Relaxed point defects in Tl2HfO3 (P21/m)

Each is one defect in a periodic cell, named by the atoms that it adds and removes. Nearby atoms may have rearranged, and its site needn't be the most stable one. Unless it was free, the lattice is the bulk crystal's, which may come from another functional.

One interstitial Co atom (CoHf8O24Tl16, charge +2, atomic moments summing to 2.9 μB), loosely relaxed in HSE06:
49
Lattice="7.3871 -6.5548 0.307 -7.3871 -6.5548 -0.307 -5.4704 0 -8.958" pbc="T T T"
Tl -7.18 -10.664 -9.028
Tl -7.214 -7.389 -9.012
O -4.502 -10.679 -7.174
O -4.509 -7.365 -7.175
O -9.372 -5.681 -7.199
O -4.347 -4.073 -7.066
O -4.354 -0.847 -7.067
O -1.989 -5.799 -6.893
O -1.883 -2.46 -6.852
O -2.004 -9.013 -6.815
Co -4.99 -2.464 -6.289
Hf -10.013 -7.336 -6.248
Tl -6.089 -9.023 -6.111
Tl -5.986 -5.641 -6.08
Hf -2.955 -10.692 -5.92
Hf -2.964 -7.34 -5.919
Hf -2.624 -4.139 -5.94
Tl 1.386 -5.843 -5.771
Tl -0.153 -9.005 -5.519
O -3.668 -12.302 -4.816
O -3.773 -9.018 -4.822
O -3.675 -5.725 -4.819
O -3.673 -2.46 -4.842
O -1.642 -10.559 -4.234
O -1.659 -7.452 -4.23
O -1.656 -4.094 -4.143
O -1.655 -0.82 -4.146
Tl -6.791 -7.377 -3.241
Hf -2.594 -12.302 -3.026
Hf -2.603 -9.014 -3.043
Hf -2.599 -5.725 -3.025
Hf -2.607 -2.455 -3.028
Tl 0.586 -4.089 -2.904
Tl 0.721 -10.66 -2.759
Tl 0.668 -7.342 -2.748
O -3.406 -10.653 -2.134
O -3.407 -7.372 -2.129
O -3.408 -4.106 -2.108
O -0.943 -12.272 -1.867
O -0.966 -5.737 -1.852
O -0.964 -9.004 -1.848
O 3.991 -7.357 -1.798
O -0.972 -2.456 -1.848
Tl -5.507 -5.749 -0.268
Tl 2.2 -2.454 -0.166
Tl -1.762 -4.127 -0.078
Tl 1.892 -8.997 0.04
Tl 1.933 -5.704 0.036
Tl 5.718 -7.382 0.212

One interstitial Co atom (CoHf8O24Tl16, charge +1, atomic moments summing to 2.1 μB), relaxed in HSE06:
49
Lattice="7.3871 -6.5548 0.307 -7.3871 -6.5548 -0.307 -5.4704 0 -8.958" pbc="T T T"
Tl -7.217 -10.681 -9.003
Tl -7.233 -7.389 -8.994
Tl -7.351 -4.119 -9.018
Co -4.927 -2.44 -7.363
O -4.492 -7.379 -7.152
O -9.418 -5.738 -7.188
O -4.479 -10.661 -7.15
O -4.482 -4.187 -7.148
O -4.482 -0.697 -7.122
O -2.043 -5.738 -6.878
O -1.991 -2.461 -6.877
O -1.964 -9.009 -6.81
Tl -6.032 -9.019 -6.082
Tl -6.03 -5.686 -6.045
Hf -2.883 -10.686 -5.929
Hf -2.899 -7.343 -5.93
Hf -2.795 -4.078 -5.921
Hf -2.787 -0.837 -5.925
Tl 1.354 -5.767 -5.72
Tl 0.174 -8.964 -5.498
O -3.738 -12.284 -4.817
O -3.743 -9.02 -4.826
O -3.759 -5.741 -4.822
O -3.702 -2.46 -4.84
O -1.684 -10.641 -4.193
O -1.711 -7.366 -4.186
O -1.73 -4.124 -4.157
O -1.722 -0.797 -4.162
Tl -6.903 -7.385 -3.246
Hf -2.536 -9.015 -3.096
Hf -2.64 -12.295 -3.042
Hf -2.663 -5.737 -3.04
Hf -2.699 -2.457 -3.049
Tl 0.468 -4.101 -2.898
Tl 0.703 -10.685 -2.737
Tl 0.664 -7.32 -2.712
O -3.406 -10.616 -2.124
O -3.428 -7.423 -2.113
O -3.493 -4.106 -2.135
O -0.938 -9.009 -1.851
O -1.043 -2.462 -1.875
O -1.004 -12.293 -1.844
O 3.919 -7.358 -1.821
O -1.043 -5.73 -1.834
Tl 2.37 -2.483 -0.538
Tl -5.538 -5.745 -0.249
Tl 1.899 -8.999 0.071
Tl 1.89 -5.71 0.054
Tl 5.641 -7.413 0.218

One interstitial Co atom (CoHf8O24Tl16, atomic moments summing to 1.3 μB), loosely relaxed in HSE06:
49
Lattice="7.3871 -6.5548 0.307 -7.3871 -6.5548 -0.307 -5.4704 0 -8.958" pbc="T T T"
Tl -11.677 -5.721 -9.212
Co -9.175 -6.577 -9.106
Tl -7.457 -10.695 -8.961
Tl -6.672 -7.431 -9.001
Tl -7.366 -4.187 -8.968
Tl -3.603 -5.721 -8.879
Tl 0.029 -7.434 -8.716
O -9.405 -5.831 -7.326
O -4.433 -10.648 -7.098
O -4.372 -7.394 -7.057
O -4.432 -4.164 -7.094
O -4.513 -0.881 -7.06
O -1.943 -9.047 -6.831
O -1.945 -5.767 -6.808
O -1.984 -2.522 -6.846
Tl -5.955 -9.034 -6.052
Tl -6.021 -2.533 -6.125
Tl -5.945 -5.779 -6.033
Hf -2.782 -10.68 -5.95
Hf -2.756 -7.405 -5.895
Hf -2.797 -4.139 -5.907
Hf -2.829 -0.901 -5.944
Tl 1.36 -5.749 -5.697
O -3.71 -12.306 -4.894
O -3.721 -9.063 -4.824
O -3.723 -5.77 -4.786
O -3.751 -2.488 -4.836
O -1.77 -0.829 -4.159
O -1.77 -10.645 -4.122
O -1.782 -7.403 -4.051
O -1.741 -4.11 -4.109
Tl -6.935 -7.374 -3.22
Hf -2.736 -12.303 -3.05
Hf -2.71 -9.029 -2.996
Hf -2.664 -5.697 -3.002
Hf -2.697 -2.46 -3.037
Tl 0.463 -10.674 -2.895
Tl 0.538 -7.404 -2.939
Tl 0.528 -4.064 -2.818
O -3.549 -10.661 -2.115
O -3.51 -4.078 -2.099
O -1.121 -12.315 -1.888
O -3.474 -7.323 -1.928
O -0.979 -5.717 -1.886
O -1.059 -9.06 -1.847
O 3.84 -7.386 -1.831
O -1.062 -2.434 -1.85
Tl 1.961 -9.014 0.016
Tl 1.871 -2.413 0.024

One interstitial Co atom (CoHf8O24Tl16, charge -1), loosely relaxed in HSE06:
49
Lattice="7.3871 -6.5548 0.307 -7.3871 -6.5548 -0.307 -5.4704 0 -8.958" pbc="T T T"
Co -9.173 -6.577 -9.099
Tl -7.412 -10.739 -8.98
Tl -6.76 -7.467 -8.957
Tl -3.664 -5.668 -8.874
Tl -7.551 -4.273 -8.934
Tl 0.096 -7.481 -8.722
O -9.387 -5.801 -7.279
O -4.433 -10.638 -7.095
O -4.434 -4.175 -7.062
O -4.486 -0.878 -7.069
O -4.377 -7.393 -7.039
O -1.949 -9.043 -6.814
O -1.952 -5.772 -6.797
O -1.943 -2.555 -6.796
Tl -5.991 -2.531 -6.161
Tl -5.954 -9.036 -6.042
Tl -5.94 -5.784 -6.033
Hf -2.797 -0.897 -5.983
Hf -2.783 -10.686 -5.945
Hf -2.76 -7.403 -5.883
Hf -2.795 -4.15 -5.885
Tl 1.388 -5.766 -5.737
O -3.72 -12.311 -4.892
O -3.73 -9.057 -4.81
O -3.733 -5.78 -4.763
O -3.753 -2.48 -4.846
O -1.764 -0.822 -4.179
O -1.763 -10.653 -4.133
O -1.773 -7.398 -4.052
O -1.742 -4.119 -4.097
Tl -6.942 -7.371 -3.223
Hf -2.737 -12.306 -3.06
Hf -2.701 -2.453 -3.057
Hf -2.709 -9.022 -3
Hf -2.698 -5.704 -2.963
Tl 0.46 -10.673 -2.904
Tl 0.509 -7.389 -2.907
Tl 0.499 -4.064 -2.786
O -3.545 -10.665 -2.131
O -3.554 -4.048 -2.148
O -3.489 -7.354 -1.968
O -1.119 -12.319 -1.905
O -1.006 -5.719 -1.879
O -1.061 -2.425 -1.881
O -1.059 -9.073 -1.85
O 3.844 -7.384 -1.842
Tl -6.105 -5.673 -0.307
Tl 1.925 -8.963 0.033
Tl 2.054 -2.318 -0.012

One interstitial Co atom (CoHf8O24Tl16, charge -3), loosely relaxed in HSE06:
49
Lattice="7.3871 -6.5548 0.307 -7.3871 -6.5548 -0.307 -5.4704 0 -8.958" pbc="T T T"
Co -9.056 -8.128 -9.027
Tl -7.252 -4.029 -8.98
Tl -7.601 -10.472 -8.889
Tl -0.134 -7.188 -8.642
O -4.456 -10.568 -7.05
O -9.365 -5.659 -7.106
O -4.433 -7.373 -6.987
O -4.518 -4.109 -6.999
O -4.501 -0.721 -7.032
O -1.982 -2.382 -6.904
O -1.981 -8.959 -6.772
O -1.957 -5.689 -6.683
Tl -6.11 -2.356 -6.289
Tl -5.977 -8.952 -5.98
Tl -6.03 -5.711 -6.046
Hf -2.825 -0.75 -5.952
Hf -2.815 -10.606 -5.898
Tl 1.33 -5.641 -5.877
Hf -2.864 -4.049 -5.916
Hf -2.801 -7.33 -5.849
O -3.749 -2.405 -4.873
O -3.756 -12.241 -4.834
O -3.792 -5.704 -4.758
O -3.739 -8.986 -4.739
O -1.758 -0.809 -4.159
O -1.716 -10.637 -4.131
O -1.823 -4.075 -4.112
O -1.801 -7.338 -4.042
Hf -2.682 -12.291 -3.067
Tl -6.925 -7.403 -3.061
Hf -2.771 -2.44 -3.055
Hf -2.631 -9.018 -2.977
Hf -2.731 -5.713 -2.976
Tl 0.535 -10.724 -2.898
Tl 0.456 -4.099 -2.907
Tl 0.752 -7.423 -2.849
O -3.561 -10.664 -2.242
O -3.587 -4.07 -2.124
O -1.079 -12.31 -1.869
O -0.925 -9.096 -1.917
O -3.406 -7.402 -1.906
O 3.749 -7.345 -1.936
O -1.086 -5.596 -1.885
O -1.187 -2.405 -1.859
Tl -5.492 -6.077 -0.307
Tl 1.709 -2.935 -0.29
Tl -1.012 -7.344 -0.138
Tl 1.934 -5.881 -0.116
Tl 1.87 -9.155 0.068

One interstitial Co atom (CoHf8O24Tl16, charge -2, atomic moments summing to 0.6 μB), loosely relaxed in HSE06:
49
Lattice="7.3871 -6.5548 0.307 -7.3871 -6.5548 -0.307 -5.4704 0 -8.958" pbc="T T T"
Co -9.174 -6.578 -9.103
Tl -7.492 -10.686 -8.939
Tl -6.715 -7.484 -8.911
Tl -7.571 -4.265 -8.909
Tl 0.222 -7.505 -8.699
O -9.384 -5.801 -7.235
O -4.44 -10.652 -7.074
O -4.358 -7.376 -7.035
O -4.468 -4.164 -7.037
O -4.511 -0.886 -7.033
O -1.937 -9.046 -6.779
O -1.942 -5.75 -6.792
O -1.967 -2.516 -6.779
Tl -5.987 -9.059 -6.126
Tl -6.023 -2.519 -6.102
Tl -5.957 -5.773 -6.027
Hf -2.828 -0.874 -5.953
Hf -2.795 -10.68 -5.926
Hf -2.741 -7.391 -5.894
Hf -2.804 -4.14 -5.895
Tl 1.357 -5.755 -5.752
O -3.747 -12.306 -4.874
O -3.729 -9.04 -4.815
O -3.727 -5.773 -4.776
O -3.761 -2.486 -4.819
O -1.766 -0.826 -4.17
O -1.764 -10.669 -4.129
O -1.746 -7.403 -4.071
O -1.733 -4.114 -4.125
Tl -6.925 -7.379 -3.226
Hf -2.698 -9.028 -3.019
Hf -2.666 -5.727 -2.992
Hf -2.69 -2.458 -3.05
Tl 0.541 -7.396 -2.891
Tl 0.496 -10.647 -2.817
Tl 0.529 -4.08 -2.844
Hf 4.636 -5.763 -2.743
O -3.556 -10.662 -2.166
O -3.526 -4.084 -2.167
O -3.495 -7.354 -2.015
O -1.135 -12.332 -1.908
O -1.053 -9.056 -1.871
O -0.983 -5.713 -1.912
O -1.025 -2.434 -1.908
O 3.834 -7.404 -1.846
Tl -6.156 -5.662 -0.347
Tl 1.996 -9.022 -0.007
Tl 2.072 -2.333 -0.035
Tl 1.676 -5.65 0.06
